Relaxed structures from a DFT study of interstitial H in amorphous In-Ga oxide (In:Ga = 3:1)

They can include metastable forms and reference structures, such as a clean host or a free molecule. Learned potentials proposed many of the starting structures, and made any amorphous part.

A periodic cell (Ga18HIn54O108, charge -1), relaxed in HSE06:
181
Lattice="13.2457 0 0 0 13.2457 0 0 0 13.2457" pbc="T T T"
O 5.593 11.889 0
O 10.046 4.933 0.099
O 8.246 6.942 0.091
In 3.749 8.277 0.164
O 1.831 11.417 0.178
In 13.005 11.391 0.189
O 3.511 0.242 0.411
O 6.518 1.229 0.361
Ga 7.236 8.433 0.447
In 12.096 5.087 0.549
In 12.854 1.771 0.658
O 11.381 10.092 0.731
O 6.492 3.793 1.016
O 3.458 6.188 1.016
O 3.674 3.278 1.128
In 8.131 5.153 1.079
O 11.892 13.191 1.054
In 9.764 0.409 1.206
O 9.06 2.431 1.41
O 0.976 5.143 1.493
In 12.18 8.22 1.644
In 5.305 13.146 1.649
In 9.365 10.171 1.803
O 1.218 1.263 1.868
O 0.996 8.465 1.863
O 8.604 12.115 1.899
In 2.129 12.583 1.876
Ga 7.248 2.317 1.972
O 12.183 3.38 1.956
In 4.805 4.917 2.103
O 3.956 8.816 2.109
O 7.435 9.083 2.143
O 11.784 6.243 2.293
O 0.286 11.55 2.426
O 6.606 6.007 2.45
In 2.027 6.822 2.628
In 2.869 2.311 2.732
O 10.311 8.449 2.786
O 6.67 0.869 3.022
O 9.371 4.945 2.963
O 5.66 11.555 3
O 3.636 0.434 3.084
Ga 4.465 10.194 3.133
O 10.466 0.903 3.241
In 10.386 3.009 3.229
Ga 0.18 4.338 3.152
In 11.977 12.667 3.264
Ga 10.305 6.551 3.394
O 2.888 11.176 3.446
In 1.094 9.904 3.528
O 10.659 11.073 3.534
O 7.228 3.281 3.698
O 4.386 3.425 3.719
O 3.613 5.943 3.69
In 7.538 12.212 3.731
O 1.572 3.262 4
In 7.044 8.494 4.044
O 12.627 8.664 4.037
O 0.802 5.832 4.091
In 7.527 5.277 4.174
O 8.658 7.156 4.345
Ga 11.019 9.466 4.284
O 12.305 3.47 4.44
In 5.735 2.224 4.745
O 2.103 8.439 4.712
O 5.12 9.306 4.696
O 7.905 10.324 4.679
In 3.449 12.722 4.972
O 12.473 0.275 5.135
In 3.953 7.462 5.098
In 3.002 4.396 5.198
O 11.076 6.273 5.172
O 6.047 6.85 5.216
O 5.36 0.265 5.424
O 9.858 2.862 5.353
In 13.214 7.075 5.449
O 0.704 10.941 5.374
In 0.453 2.03 5.463
O 8.489 12.877 5.612
O 2.216 0.899 5.87
In 10.459 0.859 6.009
O 10.337 9.225 5.957
In 11.499 4.263 6.12
O 8.075 5.291 6.248
O 2.85 6.096 6.344
In 9.487 7.264 6.276
O 4.357 3.233 6.398
In 8.914 10.823 6.421
O 3.522 11.254 6.464
O 6.806 2.391 6.626
In 1.878 9.615 6.563
In 6.823 0.152 6.832
O 1.561 3.411 6.792
In 5.159 10.014 6.784
In 13.049 12.074 6.804
Ga 6.729 6.438 6.909
O 12.128 2.22 6.992
O 0.186 8.417 6.963
O 10.913 12.227 7.038
In 8.639 3.34 7.07
O 3.779 8.483 7.082
O 12.903 5.547 7.154
O 7.676 7.942 7.366
O 6.736 11.162 7.354
In 2.982 2.024 7.601
Ga 5.767 3.653 7.733
O 9.449 1.475 7.849
O 5.444 5.543 7.814
H 13.217 1.109 7.913
O 10.387 4.322 7.876
Ga 0.93 4.531 8.109
O 1.3 11.003 8.086
O 0.489 0.315 8.157
In 3.616 6.601 8.188
O 10.311 7.416 8.179
In 11.912 8.771 8.275
O 4.051 0.447 8.421
O 9.339 10.357 8.405
In 3.087 11.938 8.537
O 7.46 3.931 8.724
O 6.797 0.187 8.839
In 11.156 2.497 8.882
Ga 10.5 11.744 8.894
O 4.758 2.816 8.993
In 11.465 5.771 9.038
O 12.072 10.676 8.992
O 2.348 5.213 9.113
O 4.487 10.416 9.066
In 8.59 8.399 9.278
O 12.807 4.073 9.387
O 1.915 2.424 9.587
In 6.373 11.401 9.559
O 12.553 7.382 9.719
In 8.531 0.866 9.884
Ga 5.174 1.129 9.879
O 4.438 7.536 9.874
O 1.798 8.987 9.979
O 12.039 1.235 10.243
Ga 8.354 4.652 10.163
O 7.739 6.563 10.2
Ga 3.61 9.149 10.225
In 0.598 10.743 10.197
In 0.833 0.678 10.338
O 9.529 2.693 10.256
In 3.509 3.865 10.345
O 7.389 9.77 10.359
O 10.098 5.314 10.528
O 2.161 12.232 10.476
O 5.065 12.674 10.797
O 6.779 1.506 10.98
O 9.91 8.557 10.97
In 5.901 6.676 11.107
O 7.81 12.302 11.19
Ga 11.081 13.025 11.183
In 0.345 3.643 11.252
O 5.14 4.795 11.336
In 0.525 7.673 11.325
O 4.319 2.126 11.432
O 12.822 12.359 11.512
Ga 8.573 10.624 11.551
O 10.364 11.14 11.573
O 12.994 9.628 11.796
O 7.948 4.099 11.923
O 3.826 9.786 11.92
In 9.819 6.722 12.029
O 2.279 4.086 12.053
Ga 11.15 9.428 12.117
O 0.966 1.713 12.224
O 0.139 5.607 12.172
In 3.612 11.834 12.242
Ga 6.453 13.161 12.177
In 9.857 3.044 12.301
In 6.12 3.091 12.26
O 10.017 0.836 12.387
O 2.219 7.266 12.371
O 11.984 3.187 12.561
O 5.732 7.859 12.806
In 2.894 2.087 12.905
O 11.538 7.628 12.919
Ga 2.005 5.566 13.149
O 8.445 9.761 13.149

A periodic cell (Ga18In54O108), relaxed in r2SCAN:
180
Lattice="13.2457 0 0 0 13.2457 0 0 0 13.2457" pbc="T T T"
O 5.623 11.874 0.024
In 3.752 8.319 0.147
O 9.983 4.954 0.155
O 1.897 11.3 0.239
Ga 7.294 8.632 0.27
In 13.07 11.298 0.315
O 3.541 0.203 0.376
O 6.494 1.299 0.394
In 12.1 5.142 0.475
In 12.78 1.764 0.576
O 11.406 9.988 0.592
O 3.819 3.231 1.081
O 6.54 3.892 1.084
O 3.487 6.202 1.058
In 8.116 5.3 1.168
O 11.93 13.176 1.209
In 9.798 0.411 1.349
O 9.075 2.419 1.468
O 0.959 5.217 1.459
O 1.345 1.349 1.577
In 5.321 13.152 1.658
In 12.259 8.092 1.786
O 1.047 8.487 1.842
In 9.442 10.158 1.757
O 12.153 3.353 1.888
O 8.615 12.091 1.892
In 2.178 12.591 1.853
Ga 7.254 2.348 2.002
O 7.522 9.135 2.009
In 4.83 4.934 2.141
O 3.987 8.774 2.123
O 11.859 6.08 2.438
O 6.609 6.165 2.542
O 0.339 11.55 2.46
In 2.884 2.347 2.707
In 2.113 6.875 2.663
O 10.348 8.365 2.769
O 3.665 0.457 3.046
O 6.713 0.867 3.042
O 9.33 4.95 2.997
O 5.656 11.547 3.012
Ga 0.102 4.433 3.081
Ga 4.479 10.171 3.142
In 10.392 3.02 3.227
In 12.004 12.63 3.326
O 10.44 0.87 3.422
Ga 10.31 6.502 3.446
O 10.714 10.988 3.439
O 2.916 11.169 3.437
In 1.126 9.913 3.57
O 7.174 3.303 3.731
O 4.364 3.445 3.734
O 3.66 5.939 3.724
In 7.547 12.171 3.72
O 1.502 3.273 3.895
In 7 8.383 3.857
O 12.655 8.622 4.032
O 0.902 5.806 4.112
In 7.498 5.274 4.254
Ga 11.025 9.411 4.286
O 12.256 3.54 4.383
O 8.652 7.149 4.36
O 7.892 10.228 4.562
In 5.678 2.187 4.733
O 2.134 8.42 4.697
O 5.15 9.27 4.688
In 3.47 12.699 4.927
In 3.977 7.447 5.144
O 12.504 0.251 5.152
In 2.91 4.392 5.177
O 11.076 6.272 5.215
O 9.802 2.897 5.321
O 6.043 6.786 5.257
O 5.401 0.209 5.403
In 0.406 2.074 5.383
O 0.714 10.961 5.399
In 0.002 6.99 5.466
O 2.214 0.96 5.606
O 8.567 12.769 5.633
O 10.335 9.199 5.947
In 10.452 0.828 5.959
In 11.467 4.245 6.126
In 9.466 7.249 6.302
O 4.247 3.15 6.384
O 8.085 5.339 6.351
O 2.851 6.072 6.381
In 8.729 10.643 6.389
O 3.488 11.267 6.467
O 6.76 2.426 6.622
In 1.875 9.606 6.587
O 1.502 3.427 6.743
In 6.873 0.135 6.814
In 5.142 10.032 6.812
O 12.055 2.213 6.871
In 0.046 12.298 6.852
In 8.614 3.365 7.013
Ga 6.696 6.471 6.969
O 0.252 8.332 6.952
O 3.783 8.478 7.098
O 12.883 5.505 7.187
O 6.761 11.169 7.336
O 11.196 12.385 7.334
O 7.644 7.995 7.382
In 2.792 1.895 7.535
Ga 5.609 3.587 7.654
O 9.369 1.457 7.798
O 10.344 4.248 7.893
O 5.477 5.473 7.877
O 1.242 0.33 8.076
O 1.226 10.91 8.14
Ga 0.914 4.462 8.158
In 3.594 6.597 8.219
O 10.282 7.359 8.227
In 12.002 8.594 8.274
O 9.377 10.263 8.305
O 4.066 0.491 8.419
In 2.971 12.022 8.507
O 6.755 0.245 8.816
In 11.219 2.334 8.8
Ga 10.68 11.439 8.841
O 7.55 3.642 8.89
O 4.506 10.496 9.021
O 4.736 2.889 9.059
In 11.418 5.65 9.051
O 2.23 5.33 9.213
O 12.098 10.357 9.24
In 8.631 8.418 9.277
O 12.727 3.945 9.364
In 8.142 1.552 9.641
O 1.843 2.632 9.563
In 6.366 11.494 9.593
O 12.563 7.216 9.737
O 4.57 7.578 9.791
O 1.912 8.89 9.813
O 12.066 0.789 9.936
Ga 4.995 1.18 9.94
In 0.93 0.712 10.145
Ga 3.706 9.176 10.138
Ga 8.273 4.729 10.196
O 7.732 6.579 10.196
O 7.471 9.823 10.313
In 0.655 10.641 10.292
O 9.803 2.465 10.358
In 3.472 3.921 10.383
O 2.135 12.187 10.534
O 10.049 5.244 10.566
O 10.135 11.792 10.599
O 5.005 12.709 10.821
O 6.6 1.581 11.027
O 10.06 8.591 11.028
In 0.846 7.472 11.054
In 0.385 3.662 11.216
In 5.885 6.712 11.159
O 7.704 12.366 11.208
Ga 11.215 13.149 11.339
O 5.098 4.846 11.426
Ga 8.652 10.809 11.403
O 4.162 2.129 11.45
O 12.736 12.144 11.695
O 13.208 9.327 11.829
O 7.91 4.006 11.882
O 3.78 9.784 11.855
In 9.752 6.679 12.02
O 0.852 1.641 12.066
O 2.273 4.021 12.147
O 0.229 5.632 12.105
O 2.483 7.128 12.212
Ga 11.443 9.004 12.182
In 3.611 11.818 12.238
Ga 6.407 13.198 12.197
In 5.98 3.125 12.379
In 9.832 3.067 12.363
O 11.98 3.268 12.491
O 10.262 0.898 12.586
O 5.748 8.039 12.738
In 2.753 2.025 12.967
O 8.599 9.92 13.005
O 11.493 7.36 13.125
Ga 2.07 5.551 13.169
O 8.146 7.006 13.234
